Relaxed crystal structures

SrCeV2O8 (I-4m2), relaxed in r2SCAN:
{"group": "I-4m2", "cell": {"a": 7.351, "c": 6.405}, "sites": [["Sr", "2a", 0, 0, 0], ["Ce", "2c", 0, 0.5, 0.25], ["V", "2b", 0, 0, 0.5], ["V", "2d", 0, 0.5, 0.75], ["O", "8i", 0.1873, 0, 0.6594], ["O", "8i", 0.328, 0, 0.0711]]}

AlVO4 (P42/mmc), relaxed in r2SCAN:
{"group": "P4_2/mmc", "cell": {"a": 8.359, "c": 3.621}, "sites": [["Al", "4j", 0.1851, 0, 0], ["V", "4k", 0.2767, 0.5, 0.5], ["O", "4l", 0.1527, 0, 0.5], ["O", "4m", 0.3452, 0.5, 0], ["O", "8q", 0.3432, 0.1583, 0]]}

MgBe2V2O8 (P-3), relaxed in r2SCAN:
{"group": "P-3", "cell": {"a": 4.91, "c": 6.876}, "sites": [["Mg", "1a", 0, 0, 0], ["V", "2d", "1/3", "2/3", 0.2662], ["Be", "2d", "1/3", "2/3", 0.7403], ["O", "2d", "1/3", "2/3", 0.5063], ["O", "6g", 0.3568, 0.3462, 0.1824]]}

AlVO4 (Imma), relaxed in r2SCAN:
{"group": "Imma", "cell": {"a": 6.031, "b": 5.746, "c": 6.608}, "sites": [["Al", "4a", 0, 0, 0], ["V", "4e", 0, 0.25, 0.4539], ["O", "8h", 0, 0.0179, 0.2984], ["O", "8i", 0.201, 0.25, -0.0123]]}

Al3NbV2O12 (C2/m), relaxed in r2SCAN:
{"group": "C2/m", "cell": {"a": 11.805, "b": 10.95, "c": 6.442, "beta": 107.73}, "sites": [["Al", "4i", 0.2081, 0, 0.3235], ["Al", "8j", 0.2022, 0.3308, 0.3191], ["Nb", "4i", 0.1031, 0, 0.7386], ["V", "8j", 0.1025, 0.3357, 0.7423], ["O", "4i", 0.1409, 0, 0.0287], ["O", "8j", 0.1415, 0.3343, 0.0098], ["O", "4i", 0.2679, 0, 0.6549], ["O", "8j", 0.2592, 0.3348, 0.6399], ["O", "4i", 0.0615, 0, 0.367], ["O", "8j", 0.0484, 0.3314, 0.3409], ["O", "4i", 0.368, 0, 0.3037], ["O", "8j", 0.3615, 0.3268, 0.2972]]}
